Relaxed surfaces of Ho2Tm2Co3 (R-3m)

Miller indices refer to the conventional cell with roughly a = 4.6 Å, c = 22.9 Å. A slab's termination, or an adsorbate's site, needn't be the most stable one. Unless it was free, the lattice is the bulk crystal's, which may come from another functional.

A (0001) slab (12 Co, 8 Ho and 8 Tm atoms), relaxed in r2SCAN:
28
Lattice="4.6753 0 0 0 7.9903 0 0 0 28.6585" pbc="T T F"
Ho 2.338 3.759 7.685
Ho 0 7.754 7.685
Co 2.338 1.14 8.748
Co 0 5.135 8.748
Tm 0 2.425 9.592
Tm 2.338 6.42 9.592
Co 2.338 3.747 10.466
Co 0 7.742 10.466
Tm 2.338 1.071 11.484
Tm 0 5.066 11.484
Co 0 2.374 12.366
Co 2.338 6.369 12.366
Ho 2.338 3.713 13.374
Ho 0 7.708 13.374
Ho 0 2.376 15.284
Ho 2.338 6.372 15.284
Co 2.338 3.716 16.293
Co 0 7.711 16.293
Tm 2.338 1.023 17.175
Tm 0 5.019 17.175
Co 0 2.342 18.192
Co 2.338 6.338 18.192
Tm 2.338 3.665 19.066
Tm 0 7.66 19.066
Co 2.338 0.955 19.911
Co 0 4.95 19.911
Ho 0 2.331 20.974
Ho 2.338 6.326 20.974
